Relaxed surfaces of LiNiPO4 (Cmcm)

Miller indices refer to the conventional cell with roughly a = 5.4 Å, b = 8.1 Å, c = 6.1 Å. A slab's termination, or an adsorbate's site, needn't be the most stable one. Unless it was free, the lattice is the bulk crystal's, which may come from another functional.

A (010) slab (8 Li, 8 Ni, 32 O and 8 P atoms), relaxed in r2SCAN+U:
56
Lattice="5.3753 0 0 0 6.1108 0 0 0 30.4062" pbc="T T F"
O 2.688 3.296 7.118
O 2.688 5.871 7.118
Li 2.688 1.528 7.431
P 2.688 4.583 7.866
O 1.412 4.583 8.883
O 3.963 4.583 8.883
Ni 0 3.111 9.2
Ni 0 6.055 9.2
O 1.408 1.528 9.325
O 3.967 1.528 9.325
P 2.688 1.528 10.252
Li 2.688 4.583 10.441
O 2.688 0.275 11.122
O 2.688 2.78 11.122
O 0 3.321 11.166
O 0 5.845 11.166
Li 0 1.528 11.804
P 0 4.583 12.008
O 1.246 4.583 12.955
O 4.129 4.583 12.955
Ni 2.688 0.005 13.153
Ni 2.688 3.05 13.153
O 1.242 1.528 13.426
O 4.133 1.528 13.426
P 0 1.528 14.39
Li 0 4.583 14.6
O 0 0.271 15.241
O 0 2.784 15.241
O 2.688 3.327 15.165
O 2.688 5.839 15.165
Li 2.688 1.528 15.806
P 2.688 4.583 16.016
O 1.446 4.583 16.98
O 3.93 4.583 16.98
Ni 0 3.06 17.254
Ni 0 6.106 17.254
O 1.441 1.528 17.452
O 3.934 1.528 17.452
P 2.688 1.528 18.398
Li 2.688 4.583 18.602
O 2.688 0.266 19.241
O 2.688 2.789 19.241
O 0 3.331 19.284
O 0 5.836 19.284
Li 0 1.528 19.965
P 0 4.583 20.154
O 1.28 4.583 21.082
O 4.096 4.583 21.082
Ni 2.688 0.055 21.206
Ni 2.688 3 21.206
O 1.276 1.528 21.523
O 4.1 1.528 21.523
P 0 1.528 22.54
Li 0 4.583 22.975
O 0 0.24 23.288
O 0 2.815 23.288

A (010) slab (8 Li, 8 Ni, 32 O and 8 P atoms, net moment 2 μB), relaxed in r2SCAN+U with the first 25 atoms held:
56
Lattice="5.3753 0 0 0 6.1108 0 0 0 29.3829" pbc="T T F"
Ni 0 0 11.353
Ni 0 3.055 11.353
O 1.447 1.528 11.606
O 3.928 1.528 11.606
P 2.688 1.528 12.567
Li 2.688 4.583 12.741
O 2.688 0.271 13.42
O 2.688 2.785 13.42
O 0 3.326 13.358
O 0 5.84 13.358
Li 0 1.528 14.037
P 0 4.583 14.211
O 1.241 4.583 15.172
O 4.135 4.583 15.172
Ni 2.688 0 15.425
Ni 2.688 3.055 15.425
O 1.241 1.528 15.677
O 4.135 1.528 15.677
P 0 1.528 16.639
Li 0 4.583 16.813
O 2.688 3.326 17.429
O 2.688 5.84 17.429
O 0 0.271 17.491
O 0 2.785 17.491
Li 2.688 1.528 18.108
O 1.576 4.583 7.117
O 3.799 4.583 7.117
O 1.327 1.528 7.543
O 4.048 1.528 7.543
Ni 2.688 3.125 7.454
Ni 2.688 6.041 7.454
Li 0 4.583 8.349
P 0 1.528 8.429
O 0 0.256 9.27
O 0 2.799 9.27
O 2.688 3.305 9.41
O 2.688 5.861 9.41
Li 2.688 1.528 10.013
P 2.688 4.583 10.228
O 1.44 4.583 11.172
O 3.935 4.583 11.172
P 2.688 4.583 18.284
O 1.44 4.583 19.238
O 3.935 4.583 19.238
Ni 0 0.001 19.478
Ni 0 3.055 19.478
O 1.419 1.528 19.772
O 3.956 1.528 19.772
P 2.688 1.528 20.753
Li 2.688 4.583 20.904
O 0 3.354 21.544
O 0 5.812 21.544
O 2.688 0.255 21.553
O 2.688 2.8 21.553
Li 0 1.528 21.83
P 0 4.583 22.424

A (111) slab (12 Li, 12 Ni, 48 O and 12 P atoms), relaxed in r2SCAN+U with the first 34 atoms held:
84
Lattice="8.1385 0 0 3.5503 9.0878 0 0 0 24.9085" pbc="T T F"
O 2.622 1.664 10.465
O 4.397 6.207 10.465
Ni 8.658 1.855 10.646
Ni 10.433 6.399 10.646
O 6.555 2.047 10.828
O 8.33 6.591 10.828
Li 5.735 0.163 10.934
Li 7.51 4.707 10.934
O 4.791 3.627 11.724
O 8.861 3.572 11.697
O 10.636 8.116 11.697
O 6.567 8.171 11.724
P 5.735 2.495 12.089
P 7.51 7.039 12.089
O 0.71 0.699 12.412
O 2.485 5.242 12.412
Ni 2.813 0.959 12.454
O 4.916 1.219 12.497
Ni 4.588 5.503 12.454
O 6.691 5.763 12.497
P 1.666 3.967 12.819
P 3.441 8.511 12.819
O 2.61 2.835 13.184
O 6.679 2.89 13.212
O 4.385 7.378 13.184
O 8.454 7.434 13.212
Li 8.029 1.754 13.975
Li 9.805 6.298 13.975
O 8.985 4.415 14.081
O 10.76 8.959 14.081
Ni 5.107 0.063 14.262
Ni 6.882 4.607 14.262
O 3.004 0.254 14.444
O 4.78 4.798 14.444
O 1.729 4.064 7.042
O 3.574 8.319 7.227
Li 2.892 6.586 7.416
Li 5.362 8.601 7.592
Ni 3.388 3.8 7.911
O 2.724 1.079 7.956
O 4.389 5.476 7.978
O 6.564 1.012 8.091
O 8.295 5.651 8.094
P 9.107 4.406 8.343
P 10.992 8.915 8.432
Ni 6.378 2.765 8.942
O 8.329 3.211 8.935
O 6.026 7.157 8.866
O 4.384 2.593 9.033
Ni 8.074 7.36 8.976
O 10.126 7.675 8.975
P 3.506 1.281 9.211
P 5.268 5.845 9.19
O 2.15 4.678 9.388
O 0.334 0.191 9.532
O 4.402 0.13 9.616
O 6.176 4.692 9.559
Li 5.138 8.125 10.41
Li 3.285 3.527 10.583
Li 4.116 2.934 14.324
Li 5.814 7.426 14.497
O 1.225 1.769 15.349
O 3.001 6.332 15.294
O 7.065 6.271 15.378
O 5.252 1.784 15.519
P 2.134 0.617 15.719
P 3.895 5.179 15.697
O 3.014 3.868 15.872
O 8.964 7.874 15.933
Ni 11.017 8.19 15.933
O 7.209 3.251 15.977
Ni 9.16 3.696 15.966
O 4.927 8.392 16.043
P 8.099 6.635 16.477
P 6.432 2.053 16.566
O 7.247 0.811 16.813
O 8.976 5.45 16.816
O 3.014 0.988 16.93
Ni 4.014 2.667 16.996
O 4.676 5.374 16.954
Li 5.593 6.942 17.31
Li 8.059 8.967 17.497
O 7.378 7.232 17.682
O 5.669 2.388 17.867

A (100) slab (8 Li, 8 Ni, 32 O and 8 P atoms), relaxed in r2SCAN+U:
56
Lattice="6.1108 0 0 0 8.1423 0 0 0 24.6042" pbc="T T F"
O 4.583 3.746 7.009
O 1.528 4.396 7.009
Li 1.528 2.65 7.448
Li 4.583 5.493 7.448
O 3.312 1.814 8.021
O 5.854 1.814 8.021
O 0.257 6.328 8.021
O 2.799 6.328 8.021
P 4.583 2.74 8.098
P 1.528 5.403 8.098
Ni 0 0 8.609
Ni 3.055 0 8.609
O 4.583 3.438 9.518
O 1.528 4.705 9.518
O 1.528 0.137 9.872
O 4.583 8.005 9.872
Li 4.583 1.657 10.817
Ni 0 4.071 10.822
Ni 3.055 4.071 10.822
Li 1.528 6.485 10.817
O 0.286 2.053 10.931
O 2.769 2.053 10.931
O 3.342 6.089 10.931
O 5.825 6.089 10.931
P 1.528 1.206 11.058
P 4.583 6.936 11.058
O 1.528 0.341 12.343
O 4.583 3.731 12.266
O 1.528 4.412 12.266
O 4.583 7.802 12.343
P 4.583 2.865 13.551
P 1.528 5.277 13.551
O 3.341 2.018 13.678
O 5.825 2.018 13.678
O 0.286 6.124 13.678
O 2.769 6.124 13.678
Ni 0 0 13.787
Ni 3.055 0 13.787
Li 1.528 2.415 13.79
Li 4.583 5.727 13.79
O 4.583 3.934 14.737
O 1.528 4.208 14.737
O 1.528 0.633 15.091
O 4.583 7.509 15.091
Ni 0 4.071 16
Ni 3.055 4.071 16
P 1.528 1.332 16.51
P 4.583 6.811 16.51
O 0.257 2.257 16.588
O 2.799 2.257 16.588
O 3.312 5.885 16.588
O 5.854 5.885 16.588
Li 4.583 1.421 17.161
Li 1.528 6.721 17.161
O 1.528 0.325 17.6
O 4.583 7.817 17.6

A (011) slab (12 Li, 12 Ni, 48 O and 12 P atoms), relaxed in r2SCAN+U:
84
Lattice="5.3753 0 0 0 10.1803 0 0 0 30.3887" pbc="T T F"
Li 0 1.502 7.219
O 0 3.168 7.932
O 1.238 0.252 8.109
O 4.137 0.252 8.109
O 0 8.209 8.234
P 0 9.685 8.682
Ni 2.688 1.284 9.144
Ni 0 6.58 9.282
P 0 3.295 9.427
Li 2.688 8.617 9.456
O 0 4.747 9.932
O 1.246 2.542 10.065
O 4.129 2.542 10.065
O 0 9.777 10.211
O 1.463 7.255 10.468
O 3.913 7.255 10.468
O 2.688 5.039 10.559
O 2.688 10.106 10.564
Li 0 1.294 11.104
P 2.688 6.449 11.06
Ni 2.688 3.259 11.444
Ni 0 8.369 11.597
Li 0 5.216 11.867
P 2.688 0.047 12.078
O 2.688 1.502 12.503
O 2.688 6.564 12.573
O 1.453 9.463 12.665
O 3.922 9.463 12.665
O 1.242 3.96 12.881
O 4.134 3.96 12.881
O 0 6.862 12.928
O 0 1.759 12.975
P 0 3.197 13.465
Li 2.688 8.158 13.634
Ni 0 0.012 13.992
Ni 2.688 5.077 13.957
Li 2.688 2.05 14.353
P 0 6.952 14.447
O 0 8.393 14.927
O 0 3.272 14.983
O 1.242 6.192 15.031
O 4.134 6.192 15.031
O 1.446 0.732 15.358
O 3.929 0.732 15.358
O 2.688 3.652 15.406
O 2.688 8.712 15.461
P 2.688 10.152 15.942
Li 0 4.874 16.035
Ni 0 1.848 16.431
Ni 2.688 6.913 16.397
Li 0 8.947 16.754
P 2.688 3.727 16.924
O 2.688 5.165 17.414
O 2.688 0.062 17.461
O 1.446 2.964 17.508
O 3.929 2.964 17.508
O 1.234 7.642 17.723
O 4.141 7.642 17.723
O 0 0.361 17.816
O 0 5.423 17.886
P 0 6.878 18.311
Li 2.688 1.708 18.521
Ni 2.688 8.736 18.791
Ni 0 3.665 18.945
P 0 0.475 19.329
Li 2.688 5.63 19.285
O 0 1.885 19.829
O 0 6.999 19.825
O 1.225 9.849 19.921
O 4.15 9.849 19.921
O 2.688 7.327 20.178
O 1.442 4.382 20.324
O 3.934 4.382 20.324
O 2.688 2.177 20.456
Li 0 8.488 20.933
P 2.688 3.629 20.962
Ni 2.688 0.344 21.107
Ni 0 5.641 21.244
P 2.688 7.42 21.707
O 2.688 8.896 22.154
O 1.449 6.673 22.28
O 3.926 6.673 22.28
O 2.688 3.756 22.457
Li 2.688 5.422 23.17
